Relaxed structures: Al0.125Ga0.875Sb/Al0.0625Ga0.9375Sb on GaSb(001)

Each layer is strained to the substrate's lattice, and an alloy is one quasirandom cell.

A superlattice of the two layers (6 Al, 42 Ga and 48 Sb atoms), relaxed in r2SCAN:
96
Lattice="8.6394 0 0 0 8.6394 0 0 0 36.7196" pbc="T T T"
Ga 0.002 4.322 0.761
Ga 4.317 4.323 0.767
Al 0.002 8.636 0.766
Ga 4.317 8.637 0.766
Sb 2.168 0 2.308
Sb 2.159 4.32 2.299
Sb 6.48 4.326 2.291
Sb 6.471 8.63 2.299
Ga 2.163 2.163 3.835
Al 6.477 2.16 3.831
Ga 2.163 6.477 3.833
Ga 6.477 6.475 3.831
Sb 0.008 2.16 5.366
Sb 4.313 2.162 5.37
Sb 0 6.48 5.359
Sb 4.32 6.477 5.362
Ga 0.002 4.321 6.891
Ga 4.317 4.321 6.892
Ga 0.003 8.637 6.892
Ga 4.317 8.638 6.892
Sb 6.48 0 8.42
Sb 2.162 4.322 8.419
Sb 6.477 4.32 8.416
Sb 2.16 8.637 8.423
Ga 2.162 2.163 9.947
Ga 6.477 2.163 9.946
Ga 2.162 6.477 9.946
Ga 6.477 6.477 9.946
Sb 0 2.167 11.474
Sb 4.32 2.16 11.481
Sb 0.003 6.472 11.47
Sb 4.318 6.48 11.478
Ga 0.002 4.322 13.007
Ga 4.318 4.322 13.007
Al 0.001 8.636 13.009
Ga 4.318 8.637 13.012
Sb 2.162 4.32 14.539
Sb 6.478 4.326 14.532
Sb 6.472 8.631 14.544
Sb 2.168 0 14.551
Ga 2.167 2.165 16.076
Al 6.476 2.163 16.074
Ga 2.166 6.474 16.074
Ga 6.474 6.473 16.072
Sb 0.009 2.168 17.605
Sb 4.313 2.163 17.619
Sb 0 6.472 17.597
Sb 4.32 6.477 17.611
Ga 0.002 4.322 19.137
Ga 4.317 4.322 19.144
Al 0.003 8.638 19.139
Ga 4.317 8.638 19.144
Sb 6.472 0 20.675
Sb 2.159 4.323 20.672
Sb 6.48 4.32 20.667
Sb 2.167 8.636 20.679
Ga 2.163 2.163 22.2
Ga 6.476 2.163 22.199
Ga 2.163 6.477 22.204
Ga 6.476 6.477 22.2
Sb 0 2.16 23.724
Sb 4.32 2.162 23.728
Sb -0.001 6.48 23.725
Sb 4.32 6.477 23.729
Ga -0.001 0 25.252
Ga 4.32 0 25.253
Ga -0.001 4.32 25.252
Ga 4.32 4.32 25.252
Sb 2.159 0 26.781
Sb 6.479 0 26.781
Sb 2.162 4.32 26.777
Sb 6.477 4.32 26.778
Ga 2.162 2.163 28.306
Ga 6.477 2.163 28.306
Ga 2.162 6.477 28.306
Ga 6.477 6.477 28.306
Sb 0 2.168 29.831
Sb 4.32 2.159 29.839
Sb 0 6.472 29.831
Sb 4.32 6.48 29.839
Al 0 0 31.367
Ga 4.32 0 31.371
Ga 0 4.32 31.366
Ga 4.32 4.32 31.366
Sb 2.167 0.001 32.904
Sb 6.472 0 32.906
Sb 2.162 4.319 32.892
Sb 6.477 4.319 32.894
Ga 2.165 2.165 34.427
Ga 6.474 2.165 34.427
Ga 2.165 6.474 34.422
Ga 6.474 6.474 34.426
Sb 0 2.167 35.95
Sb 0.003 6.472 35.944
Sb 4.319 2.163 35.962
Sb 4.317 6.476 35.957
